RbCdScN2 (P-4m2)

RbCdScN2 was built from RbMgScN2 (P-4m2; itself a randomly generated crystal) by replacing Mg by Cd.

Method
We optimised the atoms and lattice with plane-wave PBE in VASP, keeping the symmetry. We then ran G0W0@PBE (VASP) on the result. For comparison we relaxed it with the machine-learned potential MACE-MPA-0.

Computing times, on virtual CPUs of a shared server
Method | k-points | One run
PBE (VASP) | 6×6×4 | not given
r2SCAN (GPAW) | 6×6×4 | 2.7 min on 4 CPUs
B3LYP (Quantum ESPRESSO) | 3×3×2 | not given
G0W0@PBE (VASP) | 3×3×2 | not given
MACE-MPA-0 | n/a | under 1 s on 1 CPU
One run is the wall time to compute the 5-atom cell from scratch, at fixed geometry with those k-points, plus any analysis of its bands, orbitals and charges, which differs between methods.

The G0W0@PBE k-mesh misses a band edge, which was reached by a step of 0.26 eV along the PBE bands.

Structure
{"space_group": "P-4m2 (No. 115)", "abc_angstrom": [4.033, 4.033, 6.715], "angles": [90, 90, 90], "sites": [["N", "2g", 0, 0.5, 0.1461], ["Cd", "1a", 0, 0, 0], ["Sc", "1b", 0.5, 0.5, 0], ["Rb", "1d", 0, 0, 0.5]]}

Properties
Band gap (eV): PBE gives 0.37, G0W0@PBE gives 0.88
Formation energy (eV/atom): PBE gives −0.343, MACE-MPA-0 gives −0.363
Volume per atom (Å³): PBE gives 21.84, MACE-MPA-0 gives 22.00
Mean static permittivity: PBE gives 15.6
Bulk modulus (GPa): PBE gives 45, MACE-MPA-0 gives 43
Harmonic-mean electron mass (m_e): PBE gives 0.253

In PBE the gap is indirect; the valence edge is mainly N p. The hybrid B3LYP in the program Quantum ESPRESSO disagrees on the band gap, giving 1.57 eV. LDA in the program Quantum ESPRESSO disagrees on the formation energy, giving −0.602 eV/atom.

Stability
At 0 K, PBE finds no imaginary vibration at the zone centre, though MACE-MPA-0 finds it unstable, with imaginary vibration in a supercell of 40 atoms (down to 32i cm⁻¹).